Relaxed surfaces of DyMgB4 (Cmmm)

Miller indices refer to the conventional cell with roughly a = 7.4 Å, b = 9.5 Å, c = 3.7 Å. A slab's termination, or an adsorbate's site, needn't be the most stable one. Unless it was free, the lattice is the bulk crystal's, which may come from another functional.

A (010) slab (48 B, 12 Dy and 12 Mg atoms), relaxed in r2SCAN:
72
Lattice="7.2893 0 0 0 7.4365 0 0 0 29.6172" pbc="T T F"
Mg 0.02 1.115 7.666
Mg 3.665 6.402 7.658
B 0.858 6.24 8.077
B 6.471 6.24 8.077
B 1.815 0.06 8.625
B 5.514 0.06 8.625
B 1.772 1.552 9.289
B 5.557 1.552 9.289
B 1.925 5.86 9.306
B 5.404 5.86 9.306
Dy 0.02 3.972 9.452
Dy 3.665 3.591 9.585
Dy 3.665 0.024 10.539
Dy 0.02 7.405 10.565
B 1.856 2.09 10.881
B 5.473 2.09 10.881
B 1.86 5.374 10.935
B 5.469 5.374 10.935
B 1.851 3.722 11.544
B 5.478 3.722 11.544
Mg 0.02 2.382 12.401
Mg 3.665 2.375 12.448
Mg 0.02 5.045 12.443
B 1.838 0.867 12.482
B 5.491 0.867 12.482
Mg 3.665 5.048 12.451
B 1.855 6.555 12.471
B 5.474 6.555 12.471
B 1.835 3.711 13.309
B 5.494 3.711 13.309
B 1.834 2.063 13.968
B 5.495 2.063 13.968
B 1.844 5.357 13.976
B 5.485 5.357 13.976
Dy 0.02 7.433 14.336
Dy 3.665 7.43 14.346
Dy 0.02 3.71 15.29
Dy 3.665 3.707 15.3
B 1.851 1.641 15.668
B 5.478 1.641 15.668
B 1.84 5.783 15.66
B 5.489 5.783 15.66
B 1.85 7.429 16.327
B 5.479 7.429 16.327
Mg 0.02 1.329 17.188
Mg 3.665 1.322 17.236
B 1.846 2.837 17.154
B 5.483 2.837 17.154
B 1.83 4.585 17.165
B 5.499 4.585 17.165
Mg 0.02 6.093 17.185
Mg 3.665 6.096 17.193
B 1.833 7.418 18.092
B 5.496 7.418 18.092
B 1.825 5.767 18.701
B 5.504 5.767 18.701
B 1.828 1.614 18.755
B 5.501 1.614 18.755
Dy 0.02 3.68 19.097
Dy 3.665 3.736 19.071
Dy 0.02 0.113 20.051
Dy 3.665 7.169 20.184
B 1.912 2.152 20.347
B 5.417 2.152 20.347
B 1.76 5.28 20.33
B 5.569 5.28 20.33
B 1.87 3.644 21.011
B 5.459 3.644 21.011
B 2.827 4.9 21.559
B 4.502 4.9 21.559
Mg 3.665 2.589 21.97
Mg 0.02 4.738 21.978

A (010) slab (24 B, 6 Dy and 6 Mg atoms), relaxed in r2SCAN with the first 12 atoms held:
36
Lattice="3.6447 0 0 0 7.4365 0 0 0 28.7391" pbc="T T F"
B 1.822 0.879 12.429
Mg 0 2.381 12.429
Mg 0 5.055 12.429
B 1.822 6.558 12.429
B 1.822 3.718 13.307
B 1.822 2.072 13.964
B 1.822 5.364 13.964
Dy 0 0 14.33
Dy 0 3.718 15.287
B 1.822 1.646 15.653
B 1.822 5.79 15.653
B 1.822 0 16.31
Mg 0 1.443 7.473
Mg 0 5.994 7.473
B 1.822 2.952 8.095
B 1.822 4.485 8.095
B 1.822 0 8.49
B 1.822 1.599 9.145
B 1.822 5.838 9.145
Dy 0 3.718 9.686
Dy 0 0 10.486
B 1.822 2.031 10.906
B 1.822 5.406 10.906
B 1.822 3.718 11.564
B 1.822 2.855 17.104
B 1.822 4.581 17.104
Mg 0 1.33 17.184
Mg 0 6.106 17.184
B 1.822 0 18.08
B 1.822 1.605 18.765
B 1.822 5.831 18.765
Dy 0 3.718 19.008
Dy 0 0 20.088
B 1.822 2.237 20.29
B 1.822 5.199 20.29
B 1.822 3.718 20.833

A (221) slab (40 B, 10 Dy and 10 Mg atoms), relaxed in r2SCAN:
60
Lattice="6.0394 0 0 1.461 9.3527 0 0 0 25.5534" pbc="T T F"
Mg 2.239 3.01 7.712
B 1.455 0.676 7.884
B 3.036 0.696 7.887
B 2.215 5.399 7.951
Dy 3.735 7.556 8.054
B 5.261 5.158 8.18
Mg 6.714 7.126 8.221
Dy 5.244 2.524 8.526
B 0.777 4.687 8.494
B 3.699 4.769 8.453
B 1.61 9.315 8.672
B 5.786 9.285 8.682
B 1.296 3.605 9.919
B 3.156 3.6 9.935
B 2.14 8.244 10.037
Mg 2.249 5.846 10.187
B 5.287 8.103 10.202
Dy 2.263 1.099 10.335
B 3.686 7.69 10.75
Mg 5.212 0.621 10.803
Dy 5.244 5.419 10.768
B 6.802 7.575 10.881
B 4.282 2.794 11.027
B 6.231 2.806 11.005
B 1.263 6.52 12.227
B 3.211 6.517 12.22
B 0.688 1.753 12.359
B 3.819 1.629 12.497
Dy 2.258 3.951 12.536
Mg 2.285 8.688 12.453
Dy 5.243 8.242 13.017
B 2.22 1.211 13.056
Mg 5.215 3.505 13.1
B 5.352 1.088 13.195
B 4.289 5.677 13.333
B 6.237 5.674 13.327
B 1.757 0.046 14.526
B 5.848 0.035 14.548
B 6.737 4.618 14.672
Mg 0.827 2.22 14.751
B 3.814 4.503 14.804
Dy 2.256 6.774 14.785
Dy 3.777 1.742 15.218
B 2.213 4.09 15.351
Mg 5.252 6.347 15.366
B 5.361 3.949 15.516
B 4.344 8.594 15.618
B 6.205 8.589 15.635
B 1.715 2.908 16.871
B 5.89 2.879 16.881
Dy 0.795 0.317 17.028
B 3.801 7.425 17.101
B 6.723 7.506 17.06
Mg 6.826 5.068 17.333
B 2.24 7.035 17.373
Dy 3.765 4.638 17.5
B 5.286 6.794 17.602
B 3.003 2.145 17.666
B 4.585 2.164 17.67
Mg 5.261 9.183 17.841

A (131) slab (40 B, 10 Dy and 10 Mg atoms), relaxed in r2SCAN:
60
Lattice="7.0539 0 0 -2.0367 8.0272 0 0 0 25.5342" pbc="T T F"
Mg 5.665 2.668 7.649
B 4.78 0.359 7.842
B 3.58 1.339 7.877
B 0.345 4.258 7.972
Dy 0.607 6.939 8.057
B 4.843 6.196 8.187
B 5.8 4.881 8.426
Mg 0.076 0.521 8.511
Dy 3.093 4.244 8.461
B 3.342 6.941 8.527
B 0.864 2.787 8.599
B 2.16 1.611 8.697
B -0.321 2.504 9.929
B 5.404 3.647 9.932
B 2.354 6.369 9.985
B 1.787 0.433 10.215
Mg 0.504 4.809 10.156
Dy 4.507 1.13 10.321
B 0.685 7.076 10.742
Dy 5.062 6.398 10.767
B 0.139 1.102 10.922
Mg 1.937 2.673 10.883
B 4.073 3.754 11.018
B 2.778 4.962 10.974
B 1.597 4.671 12.247
B 0.281 5.867 12.225
B 6.279 0.502 12.305
Mg 2.428 6.953 12.354
B 3.675 2.572 12.487
Dy -0.678 3.273 12.545
Dy 1.929 0.489 12.989
B 4.63 1.19 13.047
B 2.025 3.26 13.229
Mg 3.84 4.836 13.18
B -1.067 5.922 13.309
B 4.671 7.118 13.288
B 4.232 0.008 14.516
B 1.111 2.66 14.612
B 3.49 6.827 14.56
Mg 6.368 1.089 14.651
B 5.583 4.713 14.793
Dy 1.206 5.391 14.767
Dy 3.798 2.632 15.214
B -0.536 3.329 15.319
Mg -1.29 6.98 15.378
B 3.914 5.42 15.55
B 2.9 0.115 15.602
B 1.572 1.258 15.605
B 6.144 2.151 16.837
B 0.387 0.975 16.935
Mg 1.175 3.241 17.023
B 2.926 4.849 17.007
B 0.468 6.909 17.108
Dy 3.175 7.545 17.073
B 1.425 5.594 17.347
Dy 5.661 4.85 17.477
B -1.131 7.531 17.562
B 4.724 2.423 17.657
B 3.525 3.403 17.692
Mg 2.64 1.094 17.886

A (111) slab (64 B, 16 Dy and 16 Mg atoms), relaxed in r2SCAN with the first 34 atoms held:
96
Lattice="7.0539 0 0 -2.5017 11.8168 0 0 0 27.7195" pbc="T T F"
B 0.349 0.781 11.668
B -0.902 6.69 11.668
Dy 2.561 4.413 12.001
Dy 1.31 10.322 12.001
Mg 2.588 1.389 12.374
Mg 1.337 7.298 12.374
B 5.248 4.004 12.565
B 4.841 5.905 12.567
B 3.997 9.912 12.565
B 3.59 11.814 12.567
B 4.728 0.801 13.294
B 4.322 2.702 13.296
B 3.477 6.709 13.294
B 3.071 8.61 13.296
Mg -0.073 5.316 13.487
Mg -1.323 11.225 13.487
Dy -0.045 2.293 13.86
Dy -1.296 8.201 13.86
B 3.417 0.016 14.192
B 2.166 5.925 14.192
B 2.657 2.835 14.292
B 1.406 8.743 14.292
B 1.742 4.27 14.664
B 0.491 10.178 14.664
B 2.232 1.18 14.763
B 0.981 7.088 14.763
Dy 4.444 4.812 15.096
Dy 3.193 10.72 15.096
Mg 4.471 1.788 15.469
Mg 3.22 7.697 15.469
B 0.921 0.396 15.662
B 0.077 4.402 15.66
B -0.329 6.304 15.662
B -1.174 10.311 15.66
Dy 2.095 7.518 7.788
B 5.686 1.948 8.26
B 4.51 7.96 8.286
B 2.742 10.619 8.305
B 5.303 0.427 8.41
B 4.311 4.791 8.366
B 4.153 6.394 8.476
B 4.929 3.333 8.563
B 3.673 9.301 8.571
Dy 0.606 3.958 9.005
Dy -0.568 9.854 8.994
Mg 0.75 1.028 9.131
Mg -0.612 6.886 9.096
B 3.303 3.656 9.405
B 2.931 5.475 9.393
B 2.063 9.545 9.52
B 1.697 11.332 9.534
B 2.837 0.401 10.116
B 2.409 2.325 10.113
B 1.542 6.291 10.083
B 1.113 8.203 10.14
Mg 3.885 10.838 10.447
Mg 5.121 4.925 10.496
Dy 5.078 1.876 10.794
Dy 3.868 7.803 10.836
B 0.267 5.52 11.043
B -0.974 11.433 11.031
B 0.755 2.424 11.163
B -0.484 8.329 11.161
B -0.144 3.858 11.564
B -1.384 9.769 11.552
B 6.608 1.206 16.406
B 6.209 3.096 16.423
B 5.367 7.111 16.431
B 4.946 9.006 16.421
Mg 1.831 5.708 16.586
Mg 0.58 11.631 16.565
Dy 1.828 2.694 16.848
Dy 0.587 8.613 16.838
B 5.306 0.405 17.322
B 4.067 6.329 17.364
B 3.306 9.141 17.426
B 4.59 3.238 17.479
B 2.402 10.577 17.747
B 3.679 4.685 17.823
B 4.143 1.565 17.918
B 2.861 7.503 17.912
Dy -1.928 11.131 18.114
Dy -0.704 5.229 18.182
Mg 6.361 2.102 18.692
B 1.534 6.611 18.75
Mg 5.098 8.122 18.689
B 0.689 10.729 18.7
B 2.796 0.725 18.789
B 1.958 4.796 18.782
B 1.596 1.792 19.281
B 1.248 3.359 19.281
B 0.54 7.768 19.327
B 0.144 9.31 19.311
Mg 2.357 11.739 19.848
Dy 3.618 3.06 19.927
Mg 3.511 6.185 19.874

A (201) slab (32 B, 8 Dy and 8 Mg atoms), relaxed in r2SCAN:
48
Lattice="7.0539 0 0 0.6323 7.0255 0 0 0 25.7511" pbc="T T F"
Mg 6.842 6.254 7.8
B 1.856 1.696 8.241
B 5.275 4.822 8.517
B 2.917 0.638 8.846
B 0.897 2.848 8.846
Dy 5.099 2.199 9.017
B 6.947 4.231 9.047
Dy 2.648 4.881 9.017
B 4.837 6.54 9.047
Mg 0.648 0.592 9.847
B 2.485 2.271 9.754
B 7.358 5.527 10.206
B 6.164 6.833 10.206
Mg 5.111 4.671 10.715
B 3.389 3.098 10.921
B 5.952 1.09 11.385
B 1.619 5.83 11.385
Dy 3.239 0.397 11.603
Dy 0.686 3.19 11.603
B 5.037 2.515 11.727
B 2.957 4.791 11.727
B 0.57 0.521 12.213
Mg 6.526 5.965 12.485
B 5.454 3.795 12.876
B 4.269 5.092 12.876
Mg 3.197 2.922 13.266
B 1.467 1.341 13.538
B 6.766 4.096 14.024
B 4.686 6.372 14.024
Dy 5.852 1.465 14.148
Dy 1.984 5.697 14.148
B 3.139 0.772 14.367
B 1.05 3.057 14.367
B 6.334 5.789 14.83
Mg 4.612 4.216 15.036
B 3.559 2.054 15.545
B 2.365 3.36 15.545
Mg 1.389 1.269 15.904
B 7.238 6.616 15.997
B 4.886 2.347 16.704
Dy 7.075 4.006 16.734
B 2.776 4.656 16.704
Dy 4.624 6.688 16.734
B 6.174 1.223 16.905
B 1.772 6.039 16.905
B 4.448 4.065 17.234
B 0.181 0.166 17.51
Mg 2.881 2.633 17.951

A (001) slab (24 B, 6 Dy and 6 Mg atoms), relaxed in r2SCAN:
36
Lattice="6.0394 0 0 -1.461 5.86 0 0 0 26.274" pbc="T T F"
Mg 0.666 0.953 7.67
Dy 0.857 4.094 7.953
B -0.252 2.222 9.446
B 1.809 2.223 9.433
B 2.251 0.342 9.456
B 5.342 0.514 9.52
B 2.824 3.64 9.517
B 4.786 3.614 9.487
B -0.794 5.294 9.456
B 2.362 5.458 9.52
Dy 3.784 1.766 11.225
Mg 0.837 1.056 11.289
Mg 3.761 4.801 11.321
Dy 0.793 4.095 11.415
B 2.221 0.35 13.124
B 5.349 0.536 13.127
B 1.742 2.238 13.133
B 2.836 3.622 13.141
B 4.767 3.616 13.122
B -0.77 5.324 13.147
B -0.189 2.244 13.152
B 2.357 5.51 13.15
Dy 3.785 1.765 14.859
Mg 0.817 1.059 14.953
Dy 0.795 4.094 15.049
Mg 3.741 4.804 14.985
B 2.216 0.402 16.754
B 5.373 0.566 16.818
B -0.208 2.246 16.787
B 1.754 2.22 16.757
B 2.769 3.637 16.84
B 4.83 3.638 16.828
B -0.764 5.346 16.754
B 2.328 5.518 16.818
Dy 3.722 1.766 18.321
Mg 3.913 4.907 18.604

A (021) slab (32 B, 8 Dy and 8 Mg atoms), relaxed in r2SCAN:
48
Lattice="7.0539 0 0 -3.134 6.3194 0 0 0 26.9143" pbc="T T F"
Mg 0.589 1.044 7.505
B -0.989 2.57 8.401
B 5.558 1.023 8.559
B 2.3 5.706 8.641
Dy 3.306 2.458 8.837
B 0.628 2.924 9.108
B 1.607 4.333 9.216
Dy -1.137 5.024 9.382
B 6.72 0.178 9.644
B 1.018 1.272 9.959
B 3.155 4.843 10.056
Mg 4.448 0.039 10.624
Mg 5.916 2.267 10.635
B 2.347 0.95 11.029
B 4.114 3.786 11.053
B 3.642 2.113 11.448
Dy 1.37 3.522 11.733
B -1.308 4.157 11.995
B -0.391 5.65 11.999
Dy -3.061 6.278 12.32
B 4.813 1.392 12.552
B 1.261 6.026 12.949
B -0.925 2.517 12.955
Mg 2.583 1.197 13.449
Mg 3.992 3.475 13.465
B 0.446 2.156 13.96
B 2.181 4.966 13.966
B 1.762 3.28 14.362
Dy -0.551 4.714 14.595
B 0.83 0.515 14.92
B 3.833 5.342 14.915
Dy 5.205 1.15 15.182
B 2.933 2.559 15.467
B 2.462 0.886 15.862
B 4.229 3.722 15.886
Mg 0.659 2.405 16.279
Mg 2.127 4.634 16.29
B 0.286 6.149 16.858
B -1.497 3.4 16.955
B -0.145 4.494 17.271
Dy -2.476 5.967 17.532
B 4.968 0.339 17.698
B 5.948 1.748 17.806
Dy 3.269 2.214 18.078
B 1.141 5.286 18.273
B 1.017 3.649 18.356
B 0.511 2.103 18.513
Mg -1.067 3.629 19.409
